Relaxed point defects in LiSiGe2P3 (Pmc21)

Each is one defect in a periodic cell, named by the atoms that it adds and removes. Nearby atoms may have rearranged, and its site needn't be the most stable one. Unless it was free, the lattice is the bulk crystal's, which may come from another functional.

Li in place of one P atom (Ge16Li9P23Si8, charge +4), relaxed in r2SCAN:
56
Lattice="7.1648 7.9694 0 7.1648 -7.9694 0 7.1648 0 -9.8559" pbc="T T T"
Si 14.375 -1.605 -9.685
Si 17.899 -1.6 -9.691
Si 14.217 6.561 -9.672
Si 11.004 -1.432 -9.523
P 14.36 0.475 -8.838
P 17.894 0.478 -8.841
P 7.154 0.619 -8.804
P 10.764 0.625 -8.799
Li 12.502 -5.133 -8.741
Li 16.099 2.572 -8.726
Li 8.942 2.882 -8.665
Li 12.601 2.858 -8.747
P 10.656 -3.132 -8.16
P 14.445 4.871 -8.224
P 14.339 -3.184 -8.115
P 10.757 4.781 -8.128
Ge 8.953 0.017 -7.362
Ge 12.586 -0.011 -7.364
Ge 12.511 7.944 -7.378
Ge 16.13 -0.075 -7.347
Ge 12.526 -2.51 -6.714
Ge 12.59 5.451 -6.744
Ge 16.137 -2.538 -6.64
Ge 8.943 -2.442 -6.628
P 12.591 1.943 -6.055
P 16.12 1.924 -6.065
P 8.941 2.001 -6.096
P 12.462 -6.05 -6.048
Si 7.142 1.642 -4.768
Si 10.743 1.655 -4.771
Si 10.687 -6.396 -4.681
Si 14.371 1.592 -4.697
P 10.757 -0.44 -3.96
Li 8.947 5.138 -4.029
Li 8.942 -2.875 -3.938
Li 5.334 -2.769 -3.886
Li 12.571 -2.771 -3.853
P 7.122 -0.446 -3.938
P 3.493 -0.463 -3.666
P 14.377 -0.452 -3.724
P 7.125 -4.713 -3.19
P 10.766 -4.719 -3.187
P 7.184 3.203 -3.155
P 10.713 3.207 -3.149
Ge 8.948 -0.016 -2.521
Ge 5.395 0.082 -2.397
Ge 12.489 0.082 -2.432
Ge 1.733 -0.051 -2.064
Ge 8.941 -5.309 -1.814
Ge 8.944 2.397 -1.756
Ge 5.388 2.582 -1.726
Ge 12.508 2.566 -1.726
P 8.968 -1.979 -1.202
P 5.393 -1.938 -1.167
P 12.536 -1.922 -1.191
Li 9.084 4.796 -0.625

Li in place of one P atom (Ge16Li9P23Si8, charge -2), relaxed in r2SCAN:
56
Lattice="7.1648 7.9694 0 7.1648 -7.9694 0 7.1648 0 -9.8559" pbc="T T T"
Si 10.76 -1.6 -9.707
Si 14.329 -1.623 -9.66
Si 17.897 -1.602 -9.707
Si 14.33 6.513 -9.678
Li 14.329 -6.962 -9.437
P 10.825 0.486 -8.88
P 17.835 0.483 -8.879
P 14.33 0.453 -8.796
Li 12.614 2.967 -8.636
Li 16.044 2.967 -8.635
Li 12.34 -5.025 -8.543
Li 9.152 2.945 -8.543
P 14.329 4.926 -8.081
P 14.327 -3.162 -8.033
P 10.718 -3.082 -8.046
P 10.776 4.887 -8.046
Ge 12.704 -7.819 -7.699
Ge 8.792 0.149 -7.699
Ge 12.526 -0.076 -7.375
Ge 16.133 -0.077 -7.375
Ge 8.937 -2.224 -6.655
Ge 12.558 5.747 -6.654
Ge 12.519 -2.498 -6.562
Ge 16.138 -2.499 -6.564
P 12.494 -6.056 -6.071
P 8.999 1.913 -6.071
P 12.533 1.895 -6.055
P 16.126 1.895 -6.055
Si 7.164 1.586 -4.803
Si 10.759 -6.417 -4.708
Si 14.33 1.538 -4.732
Si 10.736 1.553 -4.707
Li 8.97 -2.855 -3.896
P 3.593 -0.521 -3.867
P 7.164 -0.482 -3.91
P 10.738 -0.521 -3.867
P 14.33 -0.528 -3.869
Li 12.524 5.113 -3.895
Li 12.495 -2.924 -3.77
Li 9 5.045 -3.771
P 7.166 3.129 -3.169
P 7.167 -4.867 -3.128
P 10.701 -4.891 -3.055
P 10.794 3.077 -3.053
Ge 1.795 -0.052 -2.391
Ge 12.535 -0.052 -2.391
Ge 5.392 0.019 -2.42
Ge 8.938 0.019 -2.422
Ge 8.898 -5.552 -1.611
Ge 12.601 2.417 -1.612
Ge 5.395 2.489 -1.642
Ge 8.933 2.489 -1.64
P 12.515 -2.052 -1.167
P 5.4 -1.984 -1.17
P 8.927 -1.984 -1.171
P 8.979 5.917 -1.168

Li in place of one P atom (Ge16Li9P23Si8, charge -4), loosely relaxed in r2SCAN:
56
Lattice="7.1648 7.9694 0 7.1648 -7.9694 0 7.1648 0 -9.8559" pbc="T T T"
Si 10.696 -1.607 -9.782
Si 14.386 6.361 -9.782
Si 14.4 -1.716 -9.684
Si 17.846 -1.715 -9.685
Li 16.123 -4.807 -9.038
P 14.354 0.396 -8.848
P 17.89 0.398 -8.848
P 7.121 0.452 -8.844
P 10.795 0.453 -8.843
Li 12.531 -5.081 -8.682
Li 12.55 2.888 -8.677
Li 16.121 3.038 -8.673
P 10.793 -3.083 -8.059
P 14.289 4.889 -8.056
P 14.247 -3.151 -7.973
P 10.836 4.818 -7.975
Ge 12.54 -0.082 -7.35
Ge 16.122 -0.084 -7.378
Ge 8.958 -0.019 -7.435
Ge 12.54 7.888 -7.352
Ge 8.96 -2.472 -6.616
Ge 16.126 -2.532 -6.622
Ge 12.489 -2.492 -6.477
Ge 12.591 5.477 -6.475
P 12.523 -6.021 -6.132
P 12.557 1.948 -6.13
P 16.123 1.893 -6.095
P 8.957 1.972 -6.144
Si 10.762 -6.398 -4.751
Si 14.32 1.571 -4.751
Si 7.17 1.677 -4.782
Si 10.744 1.676 -4.781
P 3.657 -0.496 -3.97
P 14.261 -0.496 -3.969
Li 8.929 5.255 -4.035
Li 5.435 -2.704 -3.762
Li 12.473 -2.707 -3.763
P 7.279 -0.306 -3.769
P 10.638 -0.307 -3.767
Li 8.958 -2.747 -3.582
P 7.082 3.355 -3.305
P 10.835 3.355 -3.307
P 7.242 -4.888 -3.107
P 10.676 -4.886 -3.107
Ge 5.389 0.08 -2.439
Ge 12.528 0.076 -2.437
Ge 8.961 7.533 -2.394
Ge 8.958 0.269 -2.113
Ge 8.96 2.84 -1.907
Ge 8.96 -5.85 -1.692
Ge 5.393 2.577 -1.719
Ge 12.523 2.574 -1.723
P 5.439 -1.9 -1.164
P 12.478 -1.906 -1.163
Li 8.959 5.344 -1.217
P 8.959 -2.627 -0.88

Li in place of one P atom (Ge16Li9P23Si8, charge +1, atomic moments summing to 0.5 μB), relaxed in r2SCAN:
56
Lattice="7.1648 7.9694 0 7.1648 -7.9694 0 7.1648 0 -9.8559" pbc="T T T"
Si 10.706 -1.581 -9.808
Si 17.854 -1.605 -9.678
Si 14.311 6.376 -9.711
Si 14.132 -1.55 -9.588
Li 12.225 -5.308 -8.891
P 10.714 0.497 -8.928
P 14.36 0.611 -8.938
P 7.152 0.479 -8.85
P 17.904 0.471 -8.843
Li 9.306 2.76 -8.846
Li 16.08 2.911 -8.807
Li 12.666 2.968 -8.769
P 10.882 -3.126 -8.233
P 14.416 4.836 -8.098
P 10.732 4.849 -8.043
Ge 12.557 0.076 -7.515
Ge 13.03 -2.384 -7.365
Ge 8.967 -0.075 -7.428
Ge 16.096 0.009 -7.407
Ge 12.537 7.883 -7.393
Ge 9.104 -2.513 -6.628
Ge 12.594 5.444 -6.6
Ge 16.32 -2.286 -6.447
P 12.552 -6.073 -6.108
P 8.925 1.889 -6.115
P 12.489 1.951 -6.112
P 16.091 1.991 -6.137
Li 14.391 -4.004 -5.889
Si 10.715 -6.339 -4.792
Si 7.158 1.479 -4.759
Si 10.712 1.578 -4.763
Si 14.301 1.617 -4.79
P 3.553 -0.443 -3.954
P 7.157 -0.535 -3.869
P 10.711 -0.483 -3.858
P 14.28 -0.461 -3.945
Li 5.385 -2.868 -3.827
Li 8.909 -2.851 -3.787
Li 12.383 -2.784 -3.657
Li 9.064 5.109 -3.7
P 7.155 3.156 -3.259
P 7.144 -4.799 -3.175
P 10.723 -4.779 -3.19
P 10.741 3.161 -3.19
Ge 5.337 0.099 -2.486
Ge 16.079 0.074 -2.501
Ge 8.912 0.024 -2.362
Ge 12.523 0.073 -2.435
Ge 8.936 -5.445 -1.714
Ge 12.526 2.539 -1.712
Ge 5.367 2.558 -1.736
Ge 8.935 2.557 -1.724
P 5.333 -1.881 -1.258
P 12.491 -1.927 -1.166
P 8.897 6.052 -1.244
P 8.828 -1.98 -1.055

Li in place of one P atom (Ge16Li9P23Si8, charge +3, atomic moments summing to 0.5 μB), relaxed in r2SCAN:
56
Lattice="7.1648 7.9694 0 7.1648 -7.9694 0 7.1648 0 -9.8559" pbc="T T T"
Si 14.429 -1.585 -9.684
Si 17.937 -1.558 -9.712
Si 11.174 -1.456 -9.362
Li 12.54 -5.113 -8.753
P 14.389 0.498 -8.844
P 17.914 0.508 -8.847
P 10.76 0.629 -8.847
P 7.163 0.658 -8.827
Li 12.626 2.944 -8.77
Li 16.069 -5.058 -8.732
Li 16.066 2.616 -8.682
P 14.489 4.966 -8.348
P 10.784 4.817 -8.155
P 10.682 -3.145 -8.08
P 14.371 -3.141 -8.096
Ge 8.952 0.043 -7.389
Ge 12.602 0.038 -7.392
Ge 12.543 7.955 -7.407
Ge 16.159 -0.058 -7.35
Ge 12.655 5.471 -6.796
Ge 12.576 -2.447 -6.683
Ge 16.188 -2.512 -6.641
Ge 8.902 -2.407 -6.637
P 8.907 2.009 -6.1
P 12.561 1.977 -6.078
P 12.434 -6.082 -6.017
P 16.117 1.916 -6.045
Si 7.115 1.616 -4.754
Si 10.712 1.659 -4.788
Si 14.336 1.586 -4.712
Si 10.663 -6.46 -4.642
P 10.693 -0.436 -3.991
Li 8.926 5.064 -4.042
Li 8.911 -2.919 -3.865
P 7.098 -0.459 -3.899
Li 12.492 5.146 -3.907
Li 12.52 -2.846 -3.78
P 14.304 -0.488 -3.836
P 3.455 -0.54 -3.629
P 10.709 3.198 -3.158
P 7.119 -4.784 -3.144
P 10.712 -4.823 -3.111
P 7.147 3.179 -3.147
Ge 8.928 0.018 -2.504
Ge 12.445 0.079 -2.505
Ge 5.355 0.059 -2.362
Ge 8.758 7.879 -2.133
Ge 8.889 -5.46 -1.719
Ge 8.933 2.435 -1.745
Ge 5.37 2.536 -1.676
Ge 12.48 2.516 -1.704
P 9.005 -1.943 -1.213
P 12.554 -1.88 -1.222
P 5.427 -1.954 -1.122
Li 9.188 4.813 -0.549
Si 7.201 6.668 -0.023

Ge in place of one Li atom (Ge17Li7P24Si8, charge +1), relaxed in r2SCAN:
56
Lattice="7.1648 7.9694 0 7.1648 -7.9694 0 7.1648 0 -9.8559" pbc="T T T"
Si 10.744 -1.594 -9.692
Si 14.34 -1.605 -9.726
Si 17.905 -1.607 -9.725
Si 14.337 6.375 -9.69
Ge 16.125 -5.137 -8.876
P 14.339 0.447 -8.829
P 17.908 0.446 -8.829
P 7.193 0.463 -8.782
P 10.725 0.463 -8.783
Li 16.121 2.841 -8.751
Li 12.452 -5.097 -8.736
Li 12.628 2.873 -8.734
P 10.734 -3.15 -8.09
P 14.366 -3.174 -8.126
P 10.716 4.791 -8.126
P 14.349 4.818 -8.089
Ge 12.554 -0.068 -7.354
Ge 16.124 -0.078 -7.364
Ge 12.528 7.899 -7.355
Ge 8.96 -0.108 -7.299
Ge 12.534 -2.563 -6.616
Ge 8.96 -2.547 -6.575
Ge 16.125 -2.522 -6.59
Ge 12.549 5.404 -6.616
P 12.537 -6.025 -6.115
P 8.958 1.916 -6.087
P 12.544 1.946 -6.113
P 16.124 1.922 -6.104
Si 10.752 -6.361 -4.76
Si 7.155 1.615 -4.751
Si 10.761 1.614 -4.751
Si 14.332 1.609 -4.76
P 3.6 -0.463 -3.907
P 7.15 -0.465 -3.918
P 10.767 -0.465 -3.916
P 14.318 -0.462 -3.905
Li 8.957 -2.874 -3.814
Li 5.332 -2.841 -3.8
Li 12.584 -2.844 -3.798
Li 8.957 5.066 -3.807
P 7.153 -4.798 -3.147
P 10.766 -4.798 -3.148
P 7.166 3.166 -3.141
P 10.755 3.167 -3.142
Ge 8.959 -7.945 -2.465
Ge 8.958 0.052 -2.474
Ge 5.377 0.061 -2.43
Ge 12.541 0.061 -2.429
Ge 8.96 -5.496 -1.78
Ge 5.384 2.513 -1.666
Ge 8.962 2.503 -1.682
Ge 12.535 2.514 -1.664
P 8.958 -1.953 -1.217
P 5.366 -1.941 -1.183
P 12.55 -1.94 -1.181
P 8.958 6.029 -1.179

Ge in place of one Li atom (Ge17Li7P24Si8, charge -1), loosely relaxed in r2SCAN:
56
Lattice="7.1648 7.9694 0 7.1648 -7.9694 0 7.1648 0 -9.8559" pbc="T T T"
Si 10.743 -1.602 -9.661
Si 14.342 -1.63 -9.7
Si 17.897 -1.631 -9.702
Si 14.335 6.367 -9.662
Ge 16.12 -4.671 -9.117
P 14.332 0.437 -8.822
P 17.909 0.435 -8.822
P 7.151 0.475 -8.823
P 10.76 0.476 -8.824
Li 12.48 -5.106 -8.685
Li 12.593 2.864 -8.684
Li 16.118 2.896 -8.748
P 14.324 -3.181 -8.107
P 10.753 4.787 -8.107
P 10.726 -3.135 -8.035
P 14.349 4.834 -8.036
Ge 16.121 -0.096 -7.368
Ge 8.956 0.004 -7.377
Ge 12.535 -0.089 -7.343
Ge 12.541 7.878 -7.343
Ge 16.121 -2.561 -6.583
Ge 12.524 -2.55 -6.555
Ge 8.955 -2.424 -6.558
Ge 12.551 5.417 -6.554
P 12.551 -6.04 -6.113
P 12.525 1.931 -6.112
P 16.124 1.908 -6.104
P 8.955 1.983 -6.09
Si 10.76 -6.382 -4.767
Si 14.32 1.589 -4.77
Si 7.188 1.603 -4.738
Si 10.723 1.603 -4.738
P 3.613 -0.494 -3.924
P 7.167 -0.457 -3.884
P 10.744 -0.457 -3.882
P 14.298 -0.493 -3.926
Li 5.385 -2.835 -3.761
Li 8.955 -2.841 -3.79
Li 12.525 -2.836 -3.759
Li 8.956 5.073 -3.786
P 7.155 -4.813 -3.166
P 10.761 -4.812 -3.164
P 7.139 3.192 -3.163
P 10.778 3.193 -3.163
Ge 16.12 -0.014 -2.487
Ge 5.374 0.051 -2.426
Ge 8.955 0.062 -2.406
Ge 12.538 0.051 -2.426
Ge 8.958 -5.524 -1.784
Ge 5.379 2.517 -1.673
Ge 8.959 2.54 -1.722
Ge 12.538 2.519 -1.673
P 5.367 -1.944 -1.162
P 12.545 -1.943 -1.162
P 8.955 -2.102 -1.136
P 8.957 5.994 -1.147

Ge in place of one Li atom (Ge17Li7P24Si8, charge -3), loosely relaxed in r2SCAN:
56
Lattice="7.1648 7.9694 0 7.1648 -7.9694 0 7.1648 0 -9.8559" pbc="T T T"
Si 10.765 -1.639 -9.682
Si 14.316 6.329 -9.685
Si 14.352 -1.76 -9.625
Si 17.89 -1.762 -9.627
Ge 16.104 -4.701 -9.461
P 14.334 0.366 -8.864
P 17.913 0.364 -8.865
P 7.153 0.462 -8.916
P 10.762 0.464 -8.913
Li 16.127 2.894 -8.773
Li 12.667 -5.113 -8.701
Li 12.426 2.853 -8.701
P 10.75 -3.158 -8.041
P 14.33 4.81 -8.044
P 14.241 -3.208 -7.931
P 10.831 4.749 -7.94
Ge 12.511 -0.086 -7.39
Ge 16.125 -0.137 -7.389
Ge 8.956 0.003 -7.449
Ge 12.571 7.88 -7.392
Ge 8.956 -2.427 -6.594
Ge 16.124 -2.568 -6.547
Ge 12.476 -2.45 -6.499
Ge 12.597 5.515 -6.508
P 12.551 -6.044 -6.137
P 8.958 1.938 -6.098
P 12.534 1.929 -6.137
P 16.126 1.87 -6.137
Si 10.782 -6.389 -4.817
Si 14.304 1.582 -4.818
Si 7.184 1.593 -4.745
Si 10.734 1.593 -4.747
P 3.636 -0.479 -3.898
P 14.285 -0.478 -3.899
Li 5.444 -2.786 -3.821
Li 12.477 -2.786 -3.814
P 7.215 -0.416 -3.798
P 10.705 -0.415 -3.8
Li 8.963 5.074 -3.802
Li 8.956 -2.688 -3.716
P 7.165 -4.802 -3.245
P 10.759 -4.801 -3.246
P 7.123 3.237 -3.223
P 10.799 3.236 -3.225
Ge 8.96 7.956 -2.487
Ge 5.402 0.079 -2.378
Ge 12.519 0.079 -2.379
Ge 8.96 0.095 -2.21
Ge 8.962 -5.569 -1.863
Ge 8.961 2.61 -1.794
Ge 5.35 2.595 -1.701
Ge 12.573 2.595 -1.7
P 5.396 -1.96 -1.17
P 12.518 -1.96 -1.171
P 8.959 5.997 -1.177
P 8.954 -2.575 -0.895

Ge in place of one Li atom (Ge17Li7P24Si8, charge -2, atomic moments summing to 0.4 μB), loosely relaxed in r2SCAN:
56
Lattice="7.1648 7.9694 0 7.1648 -7.9694 0 7.1648 0 -9.8559" pbc="T T T"
Si 10.76 -1.623 -9.682
Si 14.321 6.347 -9.685
Si 14.347 -1.733 -9.637
Si 17.897 -1.734 -9.638
Ge 16.116 -4.672 -9.41
P 14.347 0.377 -8.856
P 17.899 0.376 -8.856
P 7.143 0.464 -8.872
P 10.77 0.465 -8.872
Li 16.126 2.893 -8.787
Li 12.618 -5.12 -8.696
Li 12.474 2.848 -8.696
P 14.345 4.823 -8.053
P 14.247 -3.207 -7.966
P 10.737 -3.146 -8.049
P 10.83 4.755 -7.972
Ge 12.533 -0.09 -7.376
Ge 16.123 -0.138 -7.379
Ge 8.957 0.005 -7.425
Ge 12.546 7.878 -7.376
Ge 16.124 -2.588 -6.56
Ge 8.957 -2.43 -6.588
Ge 12.473 -2.484 -6.516
Ge 12.604 5.481 -6.524
P 12.551 -6.046 -6.134
P 12.532 1.925 -6.134
P 16.125 1.874 -6.133
P 8.957 1.956 -6.097
Si 10.773 -6.389 -4.805
Si 14.311 1.581 -4.806
Si 7.188 1.602 -4.741
Si 10.729 1.603 -4.743
P 3.634 -0.488 -3.918
P 14.285 -0.486 -3.915
Li 5.439 -2.792 -3.81
Li 12.481 -2.791 -3.805
P 7.209 -0.42 -3.822
P 10.708 -0.418 -3.822
Li 8.961 5.069 -3.803
Li 8.957 -2.69 -3.713
P 7.159 -4.812 -3.218
P 10.765 -4.812 -3.217
P 7.123 3.238 -3.213
P 10.797 3.237 -3.213
Ge 8.961 7.936 -2.511
Ge 5.398 0.069 -2.401
Ge 12.519 0.072 -2.402
Ge 8.959 0.09 -2.25
Ge 8.962 -5.587 -1.879
Ge 8.96 2.602 -1.789
Ge 5.372 2.568 -1.695
Ge 12.55 2.57 -1.695
P 5.389 -1.955 -1.171
P 12.526 -1.953 -1.172
P 8.959 6 -1.172
P 8.957 -2.512 -0.92

Ge in place of one Si atom (Ge17Li8P24Si7, charge -2), relaxed in r2SCAN:
56
Lattice="7.1648 7.9694 0 7.1648 -7.9694 0 7.1648 0 -9.8559" pbc="T T T"
Si 10.745 -1.627 -9.717
Si 17.91 -1.628 -9.717
Si 14.328 6.385 -9.678
P 14.33 0.613 -8.963
P 10.742 0.458 -8.873
P 17.917 0.458 -8.875
P 7.163 0.476 -8.808
Li 12.793 2.782 -8.69
Li 15.865 2.782 -8.688
Li 12.553 -5.12 -8.594
Li 8.941 2.85 -8.594
P 10.764 -3.134 -8.066
P 10.726 4.837 -8.063
P 14.328 4.864 -8.049
P 14.327 -3.239 -7.869
Ge 12.637 -0.018 -7.522
Ge 16.024 -0.021 -7.522
Ge 8.983 -0.072 -7.378
Ge 12.508 7.897 -7.377
Ge 8.977 -2.505 -6.585
Ge 12.529 -2.395 -6.583
Ge 16.124 -2.398 -6.579
Ge 12.515 5.465 -6.583
P 12.522 -6.079 -6.07
P 8.97 1.891 -6.071
P 12.535 1.907 -6.104
P 16.122 1.904 -6.103
Si 14.328 1.597 -4.772
Si 10.725 -6.401 -4.749
Si 7.164 1.575 -4.738
Si 10.767 1.568 -4.75
P 3.577 -0.469 -3.865
P 7.164 -0.476 -3.859
P 10.75 -0.47 -3.864
P 14.329 -0.455 -3.867
Li 9.088 -2.863 -3.818
Li 12.497 -2.833 -3.817
Li 8.994 5.136 -3.815
Li 12.403 5.107 -3.817
P 7.161 -4.781 -3.175
P 10.771 -4.823 -3.175
P 10.721 3.146 -3.175
P 7.166 3.157 -3.157
Ge 8.957 -7.891 -2.4
Ge 5.379 0.034 -2.376
Ge 8.947 0.034 -2.374
Ge 12.535 0.078 -2.4
Ge 8.949 -5.372 -1.672
Ge 5.38 2.516 -1.674
Ge 8.951 2.516 -1.671
Ge 12.538 2.596 -1.67
P 5.224 -2.029 -1.303
P 9.099 -2.029 -1.302
P 12.556 -1.934 -1.159
P 8.934 6.035 -1.158
Ge 7.16 -3.093 -0.356

Ge in place of one Si atom (Ge17Li8P24Si7, charge -1, atomic moments summing to 0.4 μB), relaxed in r2SCAN:
56
Lattice="7.1648 7.9694 0 7.1648 -7.9694 0 7.1648 0 -9.8559" pbc="T T T"
Ge 14.329 -1.704 -9.744
Si 10.732 -1.611 -9.729
Si 17.922 -1.611 -9.728
Si 14.327 6.331 -9.708
P 7.162 0.428 -8.833
P 10.753 0.44 -8.819
P 14.328 0.445 -8.814
P 17.901 0.44 -8.818
Li 12.509 -5.128 -8.712
Li 8.98 2.842 -8.713
Li 12.549 2.833 -8.73
Li 16.108 2.833 -8.73
P 10.749 -3.154 -8.105
P 10.744 4.815 -8.104
P 14.329 4.796 -8.084
P 14.328 -3.23 -7.996
Ge 8.953 -0.097 -7.375
Ge 12.547 -0.096 -7.364
Ge 16.107 -0.096 -7.363
Ge 12.537 7.872 -7.375
Ge 8.956 -2.544 -6.611
Ge 12.521 -2.545 -6.579
Ge 16.135 -2.546 -6.58
Ge 12.539 5.426 -6.611
P 12.539 -6.071 -6.103
P 8.952 1.899 -6.104
P 12.543 1.909 -6.1
P 16.111 1.91 -6.099
Si 10.74 -6.4 -4.771
Si 7.163 1.586 -4.753
Si 10.75 1.569 -4.771
Si 14.327 1.592 -4.749
P 3.577 -0.493 -3.899
P 7.162 -0.481 -3.891
P 10.747 -0.494 -3.9
P 14.326 -0.478 -3.897
Li 8.998 -2.88 -3.834
Li 12.503 -2.871 -3.804
Li 8.99 5.099 -3.805
Li 12.494 5.09 -3.833
P 10.748 -4.836 -3.163
P 10.749 3.134 -3.164
P 7.167 3.152 -3.155
P 7.164 -4.82 -3.141
Ge 1.799 0.032 -2.436
Ge 5.351 0.033 -2.439
Ge 8.974 0.034 -2.44
Ge 12.524 0.032 -2.435
Ge 8.963 -5.472 -1.68
Ge 5.373 2.5 -1.686
Ge 8.962 2.5 -1.686
Ge 12.532 2.497 -1.677
P 5.276 -1.987 -1.248
P 9.051 -1.988 -1.25
P 12.538 -1.963 -1.182
P 8.951 6.006 -1.183

Ge in place of one P atom (Ge17Li8P23Si8, charge +3), relaxed in r2SCAN:
56
Lattice="7.1648 7.9694 0 7.1648 -7.9694 0 7.1648 0 -9.8559" pbc="T T T"
Si 14.33 6.357 -9.773
Si 10.762 -1.547 -9.686
Si 17.898 -1.549 -9.687
Si 14.329 -1.536 -9.641
Ge 14.325 -7.263 -9.055
P 10.829 0.592 -8.925
P 17.832 0.588 -8.924
P 14.329 0.572 -8.84
Li 12.542 2.94 -8.676
Li 16.111 2.944 -8.672
Li 12.504 -4.909 -8.574
Li 16.156 -4.908 -8.587
P 14.33 4.918 -8.057
P 10.739 -3.031 -8.005
P 14.33 -3.022 -7.955
P 10.757 4.936 -8.007
Ge 12.475 -7.728 -7.516
Ge 9.018 0.252 -7.521
Ge 12.55 0.075 -7.391
Ge 16.109 0.073 -7.393
Ge 8.949 -2.164 -6.721
Ge 12.546 5.793 -6.712
Ge 12.522 -2.336 -6.54
Ge 16.141 -2.338 -6.54
P 12.509 -5.917 -6.03
P 12.541 2.01 -6.022
P 16.117 2.008 -6.023
P 8.988 2.057 -6.03
Si 7.167 1.577 -4.77
Si 10.738 -6.408 -4.709
Si 14.33 1.535 -4.721
Si 10.758 1.561 -4.708
P 3.625 -0.581 -3.985
P 10.705 -0.582 -3.986
P 14.334 -0.62 -4.024
P 7.166 -0.545 -3.955
Li 12.51 -3.056 -3.846
Li 8.988 4.917 -3.843
Li 8.962 -2.98 -3.704
Li 12.532 4.985 -3.708
P 7.168 3.107 -3.145
P 7.168 -4.957 -3.021
P 10.704 -4.93 -3.021
P 10.795 3.037 -3.017
Ge 12.534 -0.225 -2.554
Ge 5.379 -0.086 -2.476
Ge 8.951 -0.085 -2.475
Ge 8.965 7.75 -2.549
Ge 8.922 -5.808 -1.687
Ge 12.579 2.153 -1.691
Ge 5.403 2.372 -1.684
Ge 8.929 2.37 -1.682
P 12.499 -2.112 -1.165
P 8.998 5.86 -1.165
P 5.395 -2.02 -1.12
P 8.933 -2.019 -1.119

Ge in place of one P atom (Ge17Li8P23Si8, charge -3), relaxed in r2SCAN:
56
Lattice="7.1648 7.9694 0 7.1648 -7.9694 0 7.1648 0 -9.8559" pbc="T T T"
Si 10.784 -1.703 -9.675
Si 14.323 -1.64 -9.668
Si 17.92 -1.64 -9.668
Si 14.292 6.268 -9.676
Li 12.546 -5.079 -8.784
P 7.147 0.385 -8.806
P 10.766 0.384 -8.807
P 14.324 0.428 -8.784
P 17.917 0.429 -8.784
Li 12.531 2.891 -8.785
Li 8.957 2.865 -8.702
Li 16.12 2.898 -8.617
P 14.337 -3.174 -8.05
P 10.781 -3.192 -8.012
P 10.742 4.797 -8.049
P 14.296 4.78 -8.011
Ge 8.957 -0.114 -7.351
Ge 12.536 -0.096 -7.332
Ge 16.12 -0.08 -7.309
Ge 12.541 7.874 -7.332
Ge 16.121 -2.553 -6.554
Ge 8.957 -2.569 -6.547
Ge 12.56 -2.553 -6.537
Ge 12.517 5.419 -6.536
P 12.556 -6.055 -6.099
P 8.957 1.899 -6.087
P 12.522 1.915 -6.1
P 16.121 1.933 -6.058
Si 10.775 -6.368 -4.76
Si 7.158 1.58 -4.759
Si 10.756 1.581 -4.759
Si 14.302 1.603 -4.759
P 3.616 -0.454 -3.923
P 7.155 -0.463 -3.861
P 10.756 -0.461 -3.861
P 14.296 -0.453 -3.922
Li 8.956 5.13 -3.88
Li 5.379 -2.814 -3.764
Li 8.955 -2.822 -3.767
Li 12.531 -2.814 -3.764
P 7.196 -4.789 -3.174
P 10.719 -4.79 -3.175
P 7.176 3.216 -3.227
P 10.739 3.216 -3.226
Ge 8.956 7.934 -2.456
Ge 5.361 0.08 -2.419
Ge 8.955 0.103 -2.38
Ge 12.55 0.082 -2.418
Ge 8.958 -5.504 -1.707
Ge 5.385 2.569 -1.745
Ge 12.53 2.57 -1.743
Ge 8.958 2.753 -1.692
Ge 8.955 5.776 -1.253
P 8.956 -1.949 -1.153
P 5.409 -2.051 -1.12
P 12.503 -2.051 -1.121

Ge in place of one P atom (Ge17Li8P23Si8, charge +2, atomic moments summing to 0.6 μB), relaxed in r2SCAN:
56
Lattice="7.1648 7.9694 0 7.1648 -7.9694 0 7.1648 0 -9.8559" pbc="T T T"
Si 14.331 6.363 -9.77
Si 10.765 -1.567 -9.685
Si 14.329 -1.552 -9.651
Si 17.893 -1.567 -9.687
Ge 7.165 0.679 -8.996
P 10.815 0.548 -8.88
P 17.847 0.547 -8.881
P 14.331 0.547 -8.835
Li 12.539 2.937 -8.676
Li 16.119 2.938 -8.674
Li 12.527 -4.965 -8.585
Li 8.966 3.003 -8.587
P 14.329 4.893 -8.089
P 10.754 -3.072 -8.032
P 14.33 -3.06 -7.989
P 10.74 4.896 -8.034
Ge 12.486 -7.836 -7.463
Ge 9.01 0.137 -7.462
Ge 12.557 0.031 -7.381
Ge 16.106 0.03 -7.381
Ge 8.95 -2.312 -6.661
Ge 12.541 5.655 -6.66
Ge 12.527 -2.391 -6.555
Ge 16.133 -2.391 -6.554
P 12.51 -5.949 -6.053
P 8.985 2.023 -6.051
P 12.544 1.99 -6.041
P 16.116 1.99 -6.041
Si 7.165 1.599 -4.772
Si 10.741 -6.38 -4.716
Si 10.755 1.588 -4.716
Si 14.33 1.555 -4.725
P 14.333 -0.578 -3.984
P 3.624 -0.533 -3.963
P 10.709 -0.535 -3.963
P 7.165 -0.503 -3.944
Li 12.533 -3.002 -3.846
Li 8.963 -2.948 -3.769
Li 8.964 4.969 -3.845
Li 12.532 5.021 -3.769
P 7.167 3.141 -3.15
P 10.714 -4.879 -3.051
P 7.166 -4.921 -3.044
P 10.783 3.087 -3.048
Ge 12.526 -0.16 -2.527
Ge 5.387 -0.031 -2.463
Ge 8.944 -0.032 -2.464
Ge 8.973 7.813 -2.525
Ge 8.931 -5.737 -1.689
Ge 12.568 2.226 -1.689
Ge 5.396 2.435 -1.686
Ge 8.936 2.433 -1.684
P 12.499 -2.075 -1.176
P 8.997 5.896 -1.177
P 5.395 -1.99 -1.144
P 8.932 -1.99 -1.145
